Relaxed crystal structures

Cu2In2Sn (I4/mmm), relaxed in r2SCAN:
{"group": "I4/mmm", "cell": {"a": 3.128, "c": 19.874}, "sites": [["Sn", "2a", 0, 0, 0], ["Cu", "4e", 0, 0, 0.4087], ["In", "4e", 0, 0, 0.1809]]}

Cu2InSn (P4/mmm), relaxed in r2SCAN:
{"group": "P4/mmm", "cell": {"a": 3.039, "c": 7.677}, "sites": [["Sn", "1a", 0, 0, 0], ["In", "1b", 0, 0, 0.5], ["Cu", "2h", 0.5, 0.5, 0.2599]]}

Cu3Tl2Sn (P6/mmm), relaxed in r2SCAN:
{"group": "P6/mmm", "cell": {"a": 5.299, "c": 4.903}, "sites": [["Sn", "1a", 0, 0, 0], ["Cu", "3f", 0.5, 0, 0], ["Tl", "2d", "1/3", "2/3", 0.5]]}

Cu3In2Sn (P6/mmm), relaxed in r2SCAN:
{"group": "P6/mmm", "cell": {"a": 5.321, "c": 4.537}, "sites": [["Sn", "1a", 0, 0, 0], ["Cu", "3f", 0.5, 0, 0], ["In", "2d", "1/3", "2/3", 0.5]]}

Cu3In5Sn (P3m1), relaxed in r2SCAN:
{"group": "P3m1", "cell": {"a": 4.462, "c": 10.923}, "sites": [["Cu", "1a", 0, 0, 0], ["Cu", "1c", "2/3", "1/3", 0.3303], ["Cu", "1b", "1/3", "2/3", 0.6673], ["Sn", "1a", 0, 0, 0.2489], ["In", "1a", 0, 0, 0.7495], ["In", "1c", "2/3", "1/3", 0.5842], ["In", "1c", "2/3", "1/3", 0.0783], ["In", "1b", "1/3", "2/3", 0.9142], ["In", "1b", "1/3", "2/3", 0.4202]]}

Cu3In3SnBi2 (P3m1), relaxed in r2SCAN:
{"group": "P3m1", "cell": {"a": 4.433, "c": 12.218}, "sites": [["Cu", "1a", 0, 0, 0], ["Cu", "1c", "2/3", "1/3", 0.4042], ["Cu", "1b", "1/3", "2/3", 0.6983], ["Bi", "1a", 0, 0, 0.3073], ["In", "1a", 0, 0, 0.7781], ["Sn", "1c", "2/3", "1/3", 0.6268], ["Bi", "1c", "2/3", "1/3", 0.093], ["In", "1b", "1/3", "2/3", 0.9284], ["In", "1b", "1/3", "2/3", 0.4698]]}

Cu3In3Pb2Sn (P3m1), relaxed in r2SCAN:
{"group": "P3m1", "cell": {"a": 4.512, "c": 11.454}, "sites": [["Cu", "1a", 0, 0, 0], ["Cu", "1c", "2/3", "1/3", 0.3654], ["Cu", "1b", "1/3", "2/3", 0.6788], ["Pb", "1a", 0, 0, 0.2711], ["In", "1a", 0, 0, 0.7648], ["Sn", "1c", "2/3", "1/3", 0.6008], ["Pb", "1c", "2/3", "1/3", 0.0887], ["In", "1b", "1/3", "2/3", 0.9181], ["In", "1b", "1/3", "2/3", 0.4399]]}

Cu7Sn6Bi2 (P-3m1), relaxed in r2SCAN:
{"group": "P-3m1", "cell": {"a": 4.129, "c": 20.409}, "sites": [["Cu", "1a", 0, 0, 0], ["Cu", "2c", 0, 0, 0.1231], ["Cu", "2c", 0, 0, 0.2459], ["Cu", "2c", 0, 0, 0.3689], ["Sn", "2d", "1/3", "2/3", 0.0618], ["Sn", "2d", "1/3", "2/3", 0.8161], ["Sn", "2d", "1/3", "2/3", 0.3108], ["Bi", "2d", "1/3", "2/3", 0.5649]]}

Cu9Pb2Sn8 (P-3m1), relaxed in r2SCAN:
{"group": "P-3m1", "cell": {"a": 4.116, "c": 25.564}, "sites": [["Cu", "1a", 0, 0, 0], ["Cu", "2c", 0, 0, 0.0984], ["Cu", "2c", 0, 0, 0.1969], ["Cu", "2c", 0, 0, 0.2951], ["Cu", "2c", 0, 0, 0.3927], ["Sn", "2d", "1/3", "2/3", 0.0492], ["Sn", "2d", "1/3", "2/3", 0.8523], ["Sn", "2d", "1/3", "2/3", 0.2468], ["Sn", "2d", "1/3", "2/3", 0.6531], ["Pb", "2d", "1/3", "2/3", 0.4502]]}

Cu3Sn2Sb2 (P-3m1), relaxed in r2SCAN:
{"group": "P-3m1", "cell": {"a": 4.096, "c": 9.877}, "sites": [["Cu", "1a", 0, 0, 0], ["Cu", "2c", 0, 0, 0.2578], ["Sn", "2d", "1/3", "2/3", 0.1351], ["Sb", "2d", "1/3", "2/3", 0.6202]]}

Cu27Pb2Sn24Bi4 (C2/m), relaxed in r2SCAN:
{"group": "C2/m", "cell": {"a": 7.152, "b": 12.358, "c": 25.474, "beta": 89.94}, "sites": [["Cu", "2a", 0, 0, 0], ["Cu", "4g", 0, 0.3337, 0], ["Cu", "4i", 0, 0, 0.0987], ["Cu", "8j", 0.0004, 0.3332, 0.0986], ["Cu", "4i", 0.0005, 0, 0.1973], ["Cu", "8j", 0.0003, 0.3333, 0.1974], ["Cu", "4i", -0.002, 0, 0.2958], ["Cu", "8j", 0.0015, 0.3325, 0.2959], ["Cu", "4i", -0.0015, 0, 0.3942], ["Cu", "8j", 0.0016, 0.3316, 0.3942], ["Sn", "4i", 0.3328, 0, 0.0497], ["Sn", "8j", 0.3328, 0.3333, 0.0493], ["Sn", "4i", 0.6674, 0, 0.1482], ["Sn", "8j", 0.6679, 0.3334, 0.1482], ["Sn", "4i", 0.3331, 0, 0.2469], ["Sn", "8j", 0.3331, 0.3334, 0.2467], ["Sn", "4i", 0.6645, 0, 0.3479], ["Sn", "8j", 0.6691, 0.3351, 0.3475], ["Pb", "4i", 0.3335, 0, 0.4506], ["Bi", "8j", 0.333, 0.3336, 0.4483]]}

Cu27Pb2Sn24Sb4 (C2/m), relaxed in r2SCAN:
{"group": "C2/m", "cell": {"a": 7.152, "b": 12.317, "c": 25.143, "beta": 89.9}, "sites": [["Cu", "2a", 0, 0, 0], ["Cu", "4g", 0, 0.3338, 0], ["Cu", "4i", -0.0008, 0, 0.1001], ["Cu", "8j", -0.0001, 0.3333, 0.1001], ["Cu", "4i", -0.0007, 0, 0.2002], ["Cu", "8j", -0.0009, 0.333, 0.2003], ["Cu", "4i", -0.0047, 0, 0.3001], ["Cu", "8j", 0.0005, 0.3322, 0.3004], ["Cu", "4i", -0.0097, 0, 0.4006], ["Cu", "8j", 0.0031, 0.3295, 0.4008], ["Sn", "4i", 0.332, 0, 0.0504], ["Sn", "8j", 0.3321, 0.3333, 0.05], ["Sn", "4i", 0.6668, 0, 0.1506], ["Sn", "8j", 0.6674, 0.3334, 0.1504], ["Sn", "4i", 0.3313, 0, 0.2501], ["Sn", "8j", 0.3312, 0.3333, 0.2503], ["Sn", "4i", 0.6607, 0, 0.353], ["Sn", "8j", 0.669, 0.3364, 0.3522], ["Pb", "4i", 0.3227, 0, 0.4567], ["Sb", "8j", 0.3321, 0.3317, 0.45]]}

Cu27Pb2Sn24Sb4 (R-3m), relaxed in r2SCAN:
{"group": "R-3m", "cell": {"a": 4.141, "c": 223.083}, "sites": [["Cu", "3a", 0, 0, 0], ["Cu", "6c", 0, 0, 0.0112], ["Cu", "6c", 0, 0, 0.0225], ["Cu", "6c", 0, 0, 0.0337], ["Cu", "6c", 0, 0, 0.0449], ["Cu", "6c", 0, 0, 0.0561], ["Cu", "6c", 0, 0, 0.0674], ["Cu", "6c", 0, 0, 0.0787], ["Cu", "6c", 0, 0, 0.09], ["Cu", "6c", 0, 0, 0.1012], ["Cu", "6c", 0, 0, 0.1125], ["Cu", "6c", 0, 0, 0.1237], ["Cu", "6c", 0, 0, 0.1349], ["Cu", "6c", 0, 0, 0.1463], ["Sn", "6c", 0, 0, 0.6723], ["Sn", "6c", 0, 0, 0.3502], ["Sn", "6c", 0, 0, 0.6947], ["Sn", "6c", 0, 0, 0.3726], ["Sn", "6c", 0, 0, 0.7171], ["Sn", "6c", 0, 0, 0.3949], ["Sb", "6c", 0, 0, 0.7397], ["Sn", "6c", 0, 0, 0.4179], ["Sn", "6c", 0, 0, 0.7623], ["Sn", "6c", 0, 0, 0.4402], ["Sn", "6c", 0, 0, 0.7848], ["Sn", "6c", 0, 0, 0.4626], ["Sn", "6c", 0, 0, 0.8072], ["Sb", "6c", 0, 0, 0.4851], ["Pb", "6c", 0, 0, 0.8281]]}
